Relaxed surfaces of Ti5CN4 (R-3m)

Miller indices refer to the conventional cell with roughly a = 3.0 Å, c = 36.9 Å. A slab's termination, or an adsorbate's site, needn't be the most stable one. Unless it was free, the lattice is the bulk crystal's, which may come from another functional.

A (10-17) slab (10 C, 40 N and 50 Ti atoms), relaxed in r2SCAN:
100
Lattice="6.0147 0 0 -1.5037 13.689 0 0 0 26.3687" pbc="T T F"
Ti 0.002 0.411 7.473
N 1.414 1.632 7.601
N 4.601 1.629 7.604
Ti 3.007 2.937 7.971
Ti -0.002 3.121 8.029
N 1.511 4.462 8.06
N 4.503 4.459 8.053
Ti 3.007 5.913 8.417
Ti -0.001 5.961 8.422
C 1.503 7.429 8.466
C 4.511 7.427 8.463
Ti -0.003 8.884 8.827
Ti 3.011 8.874 8.824
N 1.502 10.427 8.944
N 4.511 10.41 8.963
Ti 0.02 11.813 9.285
Ti 2.981 11.811 9.287
N 4.509 13.373 9.331
N 1.503 13.309 9.459
Ti 1.562 1.091 9.664
Ti 4.449 1.085 9.656
N 3.008 2.632 9.913
N -0.001 2.664 9.935
Ti 1.517 4.124 10.216
Ti 4.498 4.129 10.203
N 0.001 5.598 10.396
N 3.005 5.603 10.39
Ti 1.507 7.099 10.64
Ti 4.51 7.1 10.67
C 0.001 8.579 10.841
C 3.007 8.579 10.841
Ti 1.503 10.04 11.126
Ti 4.51 10.045 11.115
N -0.005 11.578 11.265
N 3.011 11.579 11.264
Ti 4.51 13.088 11.435
Ti 1.501 13.049 11.58
N 1.504 0.832 11.779
N 4.509 0.83 11.778
Ti -0.001 2.327 11.998
Ti 3.008 2.296 11.98
N 1.502 3.786 12.283
N 4.512 3.786 12.291
Ti 0.009 5.28 12.48
Ti 3 5.26 12.46
N 4.511 6.731 12.735
N 1.504 6.724 12.764
Ti 0.012 8.249 12.952
Ti 2.999 8.245 12.95
C 1.505 9.735 13.184
C 4.51 9.735 13.184
Ti -0.012 11.221 13.417
Ti 3.016 11.226 13.419
N 1.504 12.739 13.634
N 4.511 12.746 13.605
Ti 1.495 0.501 13.889
Ti 4.518 0.521 13.909
N 0.001 1.995 14.086
N 3.006 1.995 14.077
Ti 1.504 3.454 14.37
Ti 4.51 3.485 14.389
N 0 4.95 14.589
N 3.009 4.951 14.59
Ti 4.514 6.421 14.789
Ti 1.505 6.382 14.934
N 0.005 7.892 15.104
N 3.004 7.891 15.105
Ti 4.512 9.431 15.242
Ti 1.504 9.425 15.254
C -0.001 10.891 15.528
C 3.008 10.891 15.528
Ti 1.505 12.37 15.698
Ti 4.508 12.371 15.728
N 1.502 0.183 15.973
N 4.513 0.178 15.978
Ti -0.013 1.657 16.152
Ti 3.021 1.652 16.166
N 1.505 3.117 16.433
N 4.51 3.149 16.456
Ti -0.059 4.69 16.704
Ti 3.069 4.696 16.712
N 4.512 6.161 16.91
N 1.506 6.097 17.037
Ti -0.02 7.658 17.084
Ti 3.033 7.659 17.082
N 4.512 9.043 17.425
N 1.504 9.06 17.406
Ti 0.003 10.587 17.542
Ti 3.004 10.596 17.545
C 1.503 12.043 17.906
C 4.512 12.041 17.903
Ti 0.001 13.509 17.946
Ti 3.008 13.557 17.952
N -0.007 1.32 18.309
N 3.015 1.322 18.316
Ti 1.505 2.661 18.34
Ti 4.512 2.844 18.397
N 0.09 4.149 18.767
N 2.917 4.152 18.765
Ti 1.502 5.37 18.896
